Relaxed structures from a DFT study of interstitial H near the interface of amorphous HfO2 on amorphous InGaZnO4

They can include metastable forms and reference structures, such as a clean host or a free molecule. Learned potentials proposed many of the starting structures, and made any amorphous part.

A periodic cell (Ga20HHf40In20O160Zn20, charge -1), relaxed in r2SCAN:
261
Lattice="11 0 0 0 11 0 0 0 26.3517" pbc="T T T"
O 7.907 1.084 0.052
O 6.082 8.42 0.108
In 1.748 9.336 0.249
O 4.394 5.736 0.443
O 5.225 0.094 0.45
Ga 0.875 4.375 0.709
O 3.462 8.286 0.679
In 9.564 2.174 0.916
O 10.385 5.622 0.864
Zn 5.281 2.037 0.991
O 0.222 7.987 1.129
O 7.662 9.811 1.532
Zn 7.005 7.51 1.591
O 7.205 5.441 1.696
In 4.881 9.582 1.818
In 1.897 1.072 1.9
In 9.72 9.575 1.892
O 0.761 10.32 1.854
O 0.77 2.872 1.97
O 1.863 5.409 1.966
Zn 7.313 0.619 2.096
O 3.682 2.172 2.154
Ga 9.023 5.533 2.224
O 6.668 2.427 2.341
In 3.678 6.61 2.251
O 8.804 7.474 2.317
Ga 0.684 6.805 2.486
O 9.254 3.684 2.622
O 9.292 0.875 2.684
Zn 2.968 3.792 2.847
O 5.403 7.767 2.785
O 3.234 10.492 2.782
Zn 6.26 4.196 2.932
O 2.009 7.872 3.134
O 4.55 4.838 3.433
O 5.875 10.871 3.395
O 10.487 5.947 3.633
Ga 1.674 9.671 3.575
Zn 4.264 0.973 3.688
In 0.113 3.851 3.799
Zn 8.249 2.45 3.898
O 10.35 9.293 3.951
O 1.247 0.661 4.093
O 2.01 4.013 4.53
In 9.151 7.59 4.543
O 7.698 5.956 4.556
In 10.24 0.353 4.663
O 3.716 6.782 4.832
In 5.829 7.168 4.762
Ga 6.87 10.367 4.833
O 6.815 3.243 5.019
O 7.319 8.639 4.968
O 10.112 2.656 5.165
O 8.214 0.626 5.274
O 3.794 1.8 5.354
O 2.22 9.521 5.381
In 3.681 4.764 5.513
Ga 7.279 4.773 5.917
Zn 5.508 2.093 6.042
Ga 2.994 7.981 5.988
In 2.078 0.671 6.101
O 5.99 0.03 6.313
O 5.646 5.572 6.302
O 9.829 7.518 6.528
O 0.05 10.753 6.558
O 4.76 8.371 6.669
Ga 10.582 3.042 6.931
Zn 0.366 8.765 6.852
Ga 7.823 0.894 7.143
O 1.766 7.321 7.138
O 1.1 2.106 7.432
O 10.996 4.779 7.358
Ga 4.902 10.039 7.425
O 3.293 4.531 7.528
O 8.282 4.802 7.456
Ga 9.667 6.068 7.611
O 6.487 2.139 7.715
Zn 5.545 6.899 7.745
O 3.233 10.764 7.689
O 9.225 2.103 7.827
Zn 1.69 5.572 7.966
O 8.572 10.523 8.113
In 10.519 0.342 8.597
O 7.201 7.168 8.704
O 0.646 9.322 8.775
In 7.717 3.344 9.031
O 5.83 10.249 8.983
Zn 1.996 2.341 9.109
Ga 4.16 4.537 9.238
In 7.637 9.088 9.24
Zn 5.302 1.276 9.276
O 4.511 6.393 9.292
O 10.216 6.622 9.338
Ga 2.46 10.175 9.302
O 3.887 2.726 9.51
O 1.362 0.539 9.737
O 3.518 8.785 9.908
O 2.275 5.398 10.006
O 6.065 4.414 10.084
Ga 10.923 8.263 10.061
O 6.875 1.796 10.33
O 3.958 0.281 10.456
O 9.888 1.043 10.519
O 9.035 3.915 10.547
Ga 3.059 7.081 10.52
In 6.303 6.533 10.593
O 9.306 8.986 10.628
Ga 9.589 5.648 10.773
Ga 4.85 9.709 10.921
O 1.469 2.696 11.008
O 6.478 8.74 11.06
O 1.345 7.837 11.156
In 8.143 0.596 11.384
Zn 0.569 0.763 11.556
In 3.521 1.991 11.643
Ga 1.642 4.425 11.608
O 8.165 6.401 11.647
Zn 6.325 3.159 11.82
O 10.949 5.184 11.927
O 4.478 6.864 11.888
O 3.438 4.144 12.078
H 5.186 2.028 12.397
In 9.658 3.205 12.462
In 8.595 8.429 12.561
O 0.304 10.031 12.557
O 4.474 9.728 12.756
O 7.806 2.158 12.907
Ga 4.397 5.374 12.942
Ga 1.02 8.375 12.984
O 8.008 10.477 13.074
O 6.113 4.617 13.196
O 2.559 1.039 13.257
O 10.711 1.638 13.259
O 10.383 7.513 13.398
O 1.99 6.735 13.501
Zn 5.588 8.419 13.475
O 1.212 3.964 13.624
Zn 7.723 5.796 13.706
O 7.218 7.64 13.856
Zn 10.254 10.762 13.935
O 9.354 4.615 14.006
Hf 0.221 5.726 14.134
Zn 3.269 10.385 14.101
Hf 1.409 2.164 14.447
Hf 7.401 0.987 14.656
O 1.872 8.93 14.717
O 4.216 5.563 14.783
O 5.65 2.296 15.121
Hf 2.976 7.184 15.288
O 4.7 8.273 15.278
Hf 5.653 4.279 15.404
O 8.971 10.91 15.395
O 0.662 0.355 15.52
O 8.427 2.385 15.727
O 7.327 5.241 15.711
O 2.869 2.638 15.846
O 6.078 10.86 15.75
O 0.092 2.835 15.948
O 1.637 5.687 15.857
O 10.186 6.039 15.917
O 3.343 10.771 16.034
Hf 9.176 4.297 16.206
Hf 4.504 1.298 16.539
Hf 10.004 1.192 16.571
Hf 1.314 9.79 16.704
Hf 5.819 9.061 16.764
O 7.503 8.085 16.928
O 2.391 7.91 17.142
O 10.797 8.303 17.118
O 5.375 4.324 17.352
Hf 0.582 6.451 17.446
Hf 1.757 3.395 17.471
O 10.877 4.378 17.665
O 10.487 10.645 17.828
O 5.067 7.432 17.89
O 5.848 1.503 18.05
O 8.301 4.641 17.98
Hf 6.741 6.134 18.133
Hf 9.036 8.79 18.133
O 9.329 2.014 18.305
O 3.467 2.319 18.268
O 2.262 10.32 18.343
O 5.102 9.95 18.52
O 2.108 5.183 18.56
O 7.962 10.44 18.561
O 1.026 2.031 18.671
Hf 3.538 8.54 19.012
Hf 5.219 3.253 19.153
O 8.12 7.213 19.19
Hf 9.827 3.808 19.31
O 10.588 6.171 19.325
Hf 9.671 0.454 19.642
Hf 6.31 0.284 19.745
Hf 2.555 0.884 19.687
O 5.842 5.336 19.701
O 1.662 7.814 19.693
O 9.977 8.975 19.972
O 6.845 2.541 20.168
O 4.558 1.303 20.378
Hf 1.385 5.802 20.375
O 8.639 4.812 20.548
O 0.516 0.204 20.613
O 2.995 9.961 20.615
O 0.423 4.073 20.734
O 4.267 7.632 20.652
O 9.693 2.235 20.767
O 4.168 3.862 20.792
O 8.108 0.205 20.926
Hf 9.26 6.725 20.91
Hf 0.791 9.158 21.047
O 2.272 2.033 21.394
O 5.988 9.951 21.443
Hf 4.683 5.754 21.585
Hf 7.542 3.571 21.741
O 0.163 7.058 21.756
Hf 0.38 2.275 21.879
O 7.909 7.861 21.859
O 2.557 5.966 21.983
Hf 4.131 2.364 22.323
O 6.52 5.234 22.284
Hf 4.187 9.251 22.253
Hf 7.904 9.81 22.394
O 2.086 8.719 22.605
O 10.085 9.578 22.57
O 4.034 0.25 22.841
O 6.168 2.452 22.878
O 8.961 5.674 22.868
O 5.096 7.411 23.085
O 4.157 4.318 23.212
O 8.729 2.921 23.254
O 0.612 0.845 23.452
O 0.417 3.43 23.525
Hf 1.541 6.991 23.454
Hf 7.255 6.755 23.564
O 8.53 0.145 24.009
O 7.258 8.797 24.114
O 3.272 2.146 24.299
Hf 9.694 4.453 24.351
Hf 10.409 10.441 24.379
O 3.977 9.289 24.512
O 6.137 0.338 24.555
Hf 7.327 2.023 24.577
O 0.103 6.05 24.598
O 2.962 6.365 24.703
Hf 4.138 0.265 24.869
O 5.9 5.864 24.886
O 0.63 8.654 24.891
Hf 1.209 2.087 25.003
Hf 4.01 4.373 25.18
O 8.493 6.395 25.263
Hf 4.59 7.44 25.331
O 8.231 3.651 25.594
O 5.578 3.088 25.724
Hf 7.282 10.056 25.792
O 10.813 0.824 25.927
O 10.742 3.359 25.922
Hf 10.165 7.304 25.869
O 9.313 9.278 25.9
O 2.26 3.722 26
O 2.394 0.404 26.105
Zn 6.841 4.85 26.256

A periodic cell (Ga20HHf40In20O160Zn20, net moment 1 μB), relaxed in r2SCAN:
261
Lattice="11 0 0 0 11 0 0 0 26.3517" pbc="T T T"
O 7.888 1.044 0.109
O 6.099 8.422 0.136
In 1.752 9.33 0.241
O 5.233 0.102 0.444
O 4.402 5.745 0.451
Ga 0.889 4.394 0.711
O 3.467 8.287 0.681
In 9.557 2.223 0.906
O 10.379 5.624 0.868
Zn 5.225 2.06 0.957
O 0.224 7.988 1.135
Zn 6.969 7.449 1.601
O 7.637 9.855 1.579
O 7.202 5.413 1.714
In 4.879 9.579 1.798
In 1.882 1.089 1.879
In 9.735 9.583 1.878
O 0.78 10.32 1.86
Zn 7.283 0.662 2.03
O 0.759 2.888 1.972
O 1.861 5.427 1.976
O 3.666 2.188 2.136
Ga 9.028 5.543 2.226
O 6.667 2.436 2.262
In 3.688 6.603 2.267
O 8.776 7.495 2.272
Ga 0.696 6.829 2.503
O 9.249 3.696 2.637
O 9.248 0.893 2.676
Zn 2.962 3.802 2.849
O 5.399 7.782 2.798
O 3.271 10.526 2.771
Zn 6.299 4.178 3.003
O 2.022 7.894 3.138
O 5.93 10.954 3.336
O 4.562 4.81 3.433
O 10.469 5.979 3.624
Ga 1.732 9.698 3.567
Zn 4.271 1.009 3.674
In 0.112 3.872 3.803
O 10.3 9.297 3.937
Zn 8.327 2.437 3.95
O 1.253 0.658 4.084
O 2.002 4.033 4.524
O 7.685 5.975 4.55
In 9.131 7.604 4.548
In 10.257 0.328 4.676
O 3.708 6.756 4.814
In 5.814 7.186 4.788
Ga 6.883 10.394 4.805
O 7.305 8.663 4.936
O 6.827 3.262 4.954
O 10.126 2.649 5.162
O 8.228 0.635 5.279
O 3.797 1.86 5.325
O 2.305 9.552 5.35
In 3.686 4.737 5.519
Ga 7.28 4.778 5.909
Zn 5.519 2.087 6.029
Ga 2.988 7.973 5.961
In 2.1 0.674 6.099
O 5.931 0.041 6.232
O 5.646 5.559 6.299
O 9.807 7.514 6.531
O 4.766 8.345 6.646
O 0.079 10.728 6.553
Ga 10.601 3.042 6.935
Zn 0.344 8.744 6.883
O 1.753 7.322 7.104
Ga 7.86 0.9 7.152
O -0.001 4.784 7.342
O 1.12 2.104 7.417
O 8.287 4.785 7.441
Ga 4.905 10.028 7.382
O 3.289 4.53 7.531
Ga 9.66 6.062 7.616
O 6.518 2.136 7.678
O 3.242 10.76 7.682
O 9.253 2.096 7.831
Zn 5.542 6.884 7.753
Zn 1.691 5.579 7.968
O 8.594 10.502 8.082
In 10.533 0.324 8.603
O 7.204 7.16 8.699
O 0.648 9.311 8.784
O 5.852 10.263 8.915
In 7.718 3.342 9.032
Zn 2.008 2.332 9.103
Ga 4.16 4.523 9.245
In 7.63 9.088 9.228
Zn 5.314 1.246 9.27
O 4.51 6.379 9.293
O 10.219 6.616 9.338
Ga 2.475 10.167 9.299
O 3.903 2.705 9.496
O 1.375 0.53 9.732
O 3.524 8.773 9.903
O 2.269 5.393 9.998
O 6.071 4.407 10.082
Ga 10.919 8.258 10.074
O 6.885 1.785 10.311
O 3.974 0.26 10.46
O 9.893 1.025 10.516
O 9.04 3.909 10.543
Ga 3.057 7.07 10.522
In 6.304 6.532 10.594
O 9.298 8.983 10.624
Ga 9.589 5.643 10.775
O 1.481 2.686 11.001
O 6.466 8.75 11.04
Ga 4.831 9.687 10.955
O 1.348 7.832 11.159
In 8.147 0.591 11.385
Zn 0.575 0.761 11.555
In 3.53 1.982 11.639
Ga 1.643 4.415 11.604
O 8.165 6.401 11.645
Zn 6.33 3.156 11.814
O 10.951 5.175 11.927
O 4.48 6.859 11.884
O 3.449 4.142 12.054
H 5.195 2.018 12.387
In 9.656 3.202 12.464
In 8.601 8.431 12.565
O 0.303 10.026 12.556
O 4.453 9.699 12.778
O 7.808 2.155 12.901
Ga 4.397 5.368 12.938
Ga 1.023 8.371 12.987
O 7.986 10.473 13.074
O 6.115 4.612 13.196
O 2.564 1.036 13.257
O 10.718 1.637 13.257
O 10.385 7.507 13.394
O 1.992 6.734 13.504
Zn 5.592 8.416 13.501
O 1.227 3.963 13.619
Zn 7.724 5.792 13.702
O 7.223 7.638 13.854
Zn 10.274 10.761 13.946
O 9.356 4.612 14.007
Hf 0.224 5.723 14.132
Zn 3.256 10.384 14.114
Hf 1.414 2.165 14.445
Hf 7.404 0.981 14.653
O 1.866 8.924 14.729
O 4.214 5.557 14.779
O 5.654 2.294 15.121
Hf 2.976 7.178 15.291
O 4.701 8.264 15.295
Hf 5.653 4.277 15.4
O 8.977 10.91 15.392
O 0.664 0.35 15.528
O 8.432 2.384 15.727
O 7.326 5.242 15.713
O 2.873 2.634 15.848
O 6.082 10.858 15.756
O 0.1 2.831 15.95
O 1.639 5.68 15.86
O 10.189 6.038 15.915
O 3.346 10.764 16.047
Hf 9.171 4.298 16.203
Hf 4.505 1.296 16.538
Hf 10.005 1.192 16.573
Hf 1.31 9.783 16.71
Hf 5.816 9.065 16.773
O 7.501 8.091 16.937
O 2.388 7.903 17.149
O 10.793 8.3 17.13
O 5.375 4.325 17.353
Hf 0.58 6.446 17.444
Hf 1.756 3.391 17.469
O 10.876 4.377 17.662
O 10.475 10.644 17.841
O 5.065 7.434 17.904
O 8.301 4.647 17.983
O 5.844 1.502 18.056
Hf 6.739 6.134 18.133
Hf 9.034 8.792 18.141
O 9.331 2.023 18.309
O 3.464 2.316 18.271
O 2.254 10.312 18.353
O 5.096 9.951 18.534
O 2.107 5.178 18.563
O 7.959 10.444 18.582
O 1.024 2.03 18.678
Hf 3.535 8.536 19.011
Hf 5.212 3.254 19.148
O 8.118 7.213 19.193
Hf 9.824 3.824 19.309
O 10.591 6.16 19.332
Hf 9.655 0.47 19.645
Hf 6.301 0.284 19.75
Hf 2.548 0.884 19.683
O 5.839 5.335 19.706
O 1.663 7.809 19.703
O 9.975 8.943 19.992
O 6.835 2.537 20.172
O 4.549 1.302 20.386
Hf 1.387 5.795 20.373
O 0.495 0.207 20.624
O 8.638 4.826 20.557
O 2.979 9.956 20.625
O 0.426 4.066 20.738
O 4.265 7.635 20.663
O 9.667 2.253 20.78
O 4.158 3.862 20.79
O 8.103 0.207 20.943
Hf 9.263 6.744 20.906
Hf 0.798 9.156 21.045
O 2.264 2.025 21.4
O 5.981 9.95 21.456
Hf 4.685 5.751 21.579
Hf 7.549 3.568 21.727
O 0.166 7.062 21.765
Hf 0.371 2.274 21.872
O 7.896 7.863 21.865
O 2.557 5.964 21.989
Hf 4.184 9.242 22.249
Hf 4.12 2.364 22.313
O 6.521 5.226 22.288
Hf 7.897 9.811 22.401
O 2.078 8.72 22.622
O 10.057 9.589 22.598
O 4.021 0.246 22.842
O 6.166 2.448 22.884
O 8.969 5.686 22.879
O 5.098 7.404 23.096
O 4.158 4.317 23.21
O 8.704 2.937 23.277
Hf 1.536 6.986 23.447
O 0.597 0.847 23.466
O 0.404 3.431 23.522
Hf 7.255 6.742 23.559
O 8.512 0.152 24.055
O 7.26 8.786 24.129
O 3.264 2.151 24.298
Hf 9.693 4.456 24.36
Hf 10.405 10.45 24.394
O 6.127 0.333 24.549
O 3.981 9.284 24.522
Hf 7.296 2.03 24.567
O 0.102 6.057 24.613
O 2.967 6.365 24.708
Hf 4.122 0.264 24.856
O 5.904 5.855 24.896
O 0.604 8.668 24.906
Hf 1.205 2.103 24.999
Hf 4.011 4.382 25.171
O 8.486 6.36 25.279
Hf 4.59 7.433 25.329
O 5.588 3.087 25.7
O 8.257 3.597 25.652
Hf 7.263 10.05 25.771
O 10.795 0.854 25.947
O 10.764 3.388 25.92
Hf 10.151 7.299 25.883
O 2.275 3.725 26.012
O 9.293 9.286 25.952
O 2.385 0.402 26.101
Zn 6.859 4.834 26.257

A periodic cell (Ga20HHf40In20O160Zn20, charge +1), relaxed in r2SCAN:
261
Lattice="11 0 0 0 11 0 0 0 26.3517" pbc="T T T"
O 7.914 1 0.066
O 6.092 8.352 0.103
In 1.758 9.265 0.263
O 5.208 0.058 0.478
O 4.426 5.671 0.451
Ga 0.895 4.313 0.724
O 3.48 8.228 0.686
In 9.563 2.136 0.898
O 10.381 5.55 0.875
Zn 5.261 1.996 1.019
O 0.24 7.919 1.13
O 7.637 9.749 1.538
Zn 7.004 7.471 1.606
O 7.204 5.399 1.697
In 4.873 9.546 1.838
In 1.9 1.022 1.903
In 9.716 9.549 1.858
O 0.769 10.266 1.852
O 0.772 2.826 1.991
O 1.863 5.352 1.99
Zn 7.294 0.577 2.068
O 3.674 2.14 2.197
Ga 9.019 5.489 2.239
In 3.667 6.577 2.219
O 8.817 7.438 2.292
O 6.645 2.404 2.373
Ga 0.685 6.756 2.499
O 9.288 0.815 2.626
O 9.243 3.637 2.648
O 5.391 7.729 2.788
O 3.221 10.429 2.831
Zn 2.97 3.748 2.924
Zn 6.204 4.199 2.922
O 2.014 7.817 3.15
O 5.862 10.849 3.403
O 4.514 4.881 3.478
O 10.475 5.916 3.644
Ga 1.631 9.61 3.579
Zn 4.246 0.921 3.712
In 0.124 3.836 3.787
Zn 8.148 2.457 3.858
O 10.355 9.29 3.926
O 1.234 0.635 4.077
O 7.678 6.015 4.532
In 9.141 7.613 4.51
In 10.198 0.388 4.571
O 2.007 4.015 4.602
In 5.817 7.22 4.768
Ga 6.848 10.405 4.861
O 6.767 3.319 5.011
O 3.708 6.862 4.967
O 7.318 8.681 5.002
O 8.169 0.726 5.212
O 10.204 2.648 5.193
O 3.743 1.747 5.371
O 2.082 9.469 5.438
In 3.657 4.849 5.556
Ga 7.269 4.845 5.891
Zn 5.416 2.215 6.045
In 2.022 0.663 6.071
Ga 3.022 8.055 6.136
O 5.977 0.135 6.336
O 5.652 5.641 6.338
O 9.936 7.552 6.463
O 10.966 10.765 6.465
O 4.763 8.538 6.739
Zn 0.407 8.83 6.748
Ga 10.632 3.099 6.93
Ga 7.711 1.045 7.071
O 0.076 4.806 7.437
O 8.34 4.953 7.392
O 1.83 7.483 7.399
Ga 4.866 10.214 7.491
O 0.994 1.962 7.589
O 3.279 4.549 7.579
Ga 9.772 6.145 7.581
O 9.176 2.223 7.741
O 6.441 2.329 7.678
Zn 5.561 7.018 7.724
O 3.13 10.8 7.718
O 8.427 10.646 8.039
Zn 1.739 5.668 8.081
In 10.383 0.422 8.373
O 7.186 7.347 8.695
O 0.594 9.589 8.825
In 7.799 3.523 8.897
Zn 1.991 2.362 9.148
O 5.71 10.511 9.08
Ga 4.2 4.61 9.248
O 4.499 6.519 9.264
O 10.244 6.728 9.327
In 7.531 9.271 9.262
Ga 2.361 10.071 9.259
Zn 5.451 1.492 9.458
O 3.896 2.767 9.578
O 6.087 4.546 9.999
O 3.626 8.988 10.021
O 2.383 5.495 10.089
Ga 10.887 8.389 10.056
O 7.163 2.006 10.224
O 2.131 0.537 10.309
O 10.107 0.972 10.32
In 6.295 6.679 10.546
Ga 3.138 7.226 10.549
O 8.969 4.031 10.616
O 9.265 9.104 10.585
Ga 9.592 5.753 10.77
O 1.315 2.872 10.923
O 1.372 7.98 11.082
O 6.455 8.863 11.099
Ga 4.898 9.966 11.1
In 8.348 0.729 11.288
O 5.002 0.803 11.353
Zn 0.594 0.586 11.506
In 3.288 1.946 11.587
Zn 6.799 3.434 11.635
Ga 1.663 4.539 11.586
O 8.147 6.519 11.598
O 10.974 5.315 11.907
O 4.532 6.818 11.904
O 3.379 4.027 12.226
In 9.873 3.322 12.489
In 8.565 8.506 12.521
O 0.245 9.996 12.602
O 7.928 2.22 12.803
O 4.209 9.557 12.794
Ga 4.427 5.3 12.929
Ga 1.039 8.38 12.98
O 8.068 10.572 12.964
O 10.742 1.546 13.057
O 6.168 4.56 13.135
O 1.999 6.728 13.42
O 10.354 7.564 13.396
O 2.705 1.262 13.493
Zn 5.476 8.339 13.453
Zn 7.672 5.901 13.641
O 0.927 3.924 13.668
O 7.184 7.717 13.834
O 9.224 4.752 13.935
Zn 10.117 10.829 13.891
H 4.269 1.91 14.077
Hf 0.178 5.805 14.145
Zn 3.245 10.41 14.194
Hf 7.186 1.042 14.445
Hf 1.201 2.138 14.55
O 5.092 2.117 14.592
O 1.885 8.903 14.73
O 4.318 5.532 14.765
Hf 3.031 7.168 15.239
O 8.725 0.141 15.339
Hf 5.77 4.107 15.314
O 4.719 8.322 15.308
O 0.533 0.306 15.524
O 7.48 2.777 15.456
O 10.345 2.654 15.597
O 5.978 10.951 15.716
O 1.623 5.776 15.751
O 7.134 5.4 15.933
O 10.155 5.945 15.948
O 2.456 2.61 16.033
Hf 9.076 4.23 16.07
O 3.237 10.843 16.11
Hf 9.893 1 16.649
Hf 4.502 1.323 16.622
Hf 1.387 9.748 16.735
Hf 5.884 9.078 16.77
O 7.62 8.178 16.888
O 4.96 3.475 16.968
O 2.479 7.859 17.136
O 10.87 8.219 17.115
Hf 0.64 6.355 17.42
O 0.092 4.161 17.525
Hf 1.952 3.334 17.816
O 5.21 7.4 17.83
O 8.497 4.597 17.914
Hf 6.962 6.187 17.946
O 10.601 10.56 17.858
O 5.905 1.315 18.077
Hf 9.152 8.76 18.151
O 9.305 1.942 18.293
O 3.478 2.034 18.414
O 2.299 10.197 18.413
O 8.088 10.441 18.544
O 2.228 5.233 18.596
O 5.159 9.841 18.567
O 0.999 1.972 18.877
Hf 3.609 8.41 19.007
Hf 5.326 3.088 19.124
O 5.972 4.989 19.1
Hf 9.96 3.721 19.223
O 8.241 7.178 19.157
O 10.642 6.023 19.271
Hf 9.742 0.387 19.711
O 1.68 7.766 19.709
Hf 6.37 0.173 19.804
Hf 2.605 0.71 19.806
O 10.031 8.988 19.991
O 6.921 2.397 20.19
Hf 1.427 5.798 20.404
O 4.646 1.179 20.466
O 8.705 4.684 20.465
O 4.275 7.392 20.611
O 0.593 0.117 20.698
O 0.513 4.024 20.706
O 3.097 9.822 20.653
O 9.748 2.184 20.767
O 4.323 3.809 20.779
Hf 9.29 6.568 20.892
O 8.175 0.098 20.963
Hf 0.814 9.072 21.089
O 2.355 1.985 21.437
O 6.044 9.812 21.471
Hf 7.633 3.486 21.724
Hf 4.608 5.653 21.729
O 0.16 6.982 21.746
Hf 0.452 2.24 21.872
O 7.986 7.74 21.854
O 6.538 5.186 22.125
O 2.518 5.849 22.072
Hf 4.207 2.277 22.341
Hf 4.229 9.183 22.302
Hf 7.973 9.686 22.414
O 2.122 8.623 22.632
O 10.13 9.484 22.602
O 8.949 5.497 22.826
O 4.076 0.165 22.866
O 6.226 2.414 22.896
O 5.099 7.319 23.108
O 4.169 4.236 23.249
O 8.772 2.815 23.278
O 0.637 0.787 23.459
O 0.458 3.374 23.526
Hf 7.274 6.644 23.534
Hf 1.54 6.924 23.517
O 8.55 0.039 24.029
O 7.288 8.677 24.111
O 3.316 2.067 24.321
Hf 9.717 4.361 24.366
Hf 10.444 10.383 24.397
O 4.006 9.213 24.53
O 6.155 0.259 24.574
Hf 7.357 1.936 24.586
O 0.092 5.979 24.61
O 2.97 6.303 24.74
Hf 4.157 0.194 24.904
O 5.919 5.759 24.863
O 0.637 8.577 24.911
Hf 1.239 2.02 25.007
Hf 4.036 4.291 25.226
O 8.511 6.283 25.224
Hf 4.623 7.365 25.339
O 8.269 3.548 25.632
O 5.602 3.023 25.753
Hf 7.302 9.971 25.791
O 10.828 0.769 25.933
O 10.781 3.298 25.924
Hf 10.157 7.227 25.89
O 9.325 9.207 25.923
O 2.291 3.645 26.034
O 2.404 0.334 26.121
Zn 6.883 4.78 26.254
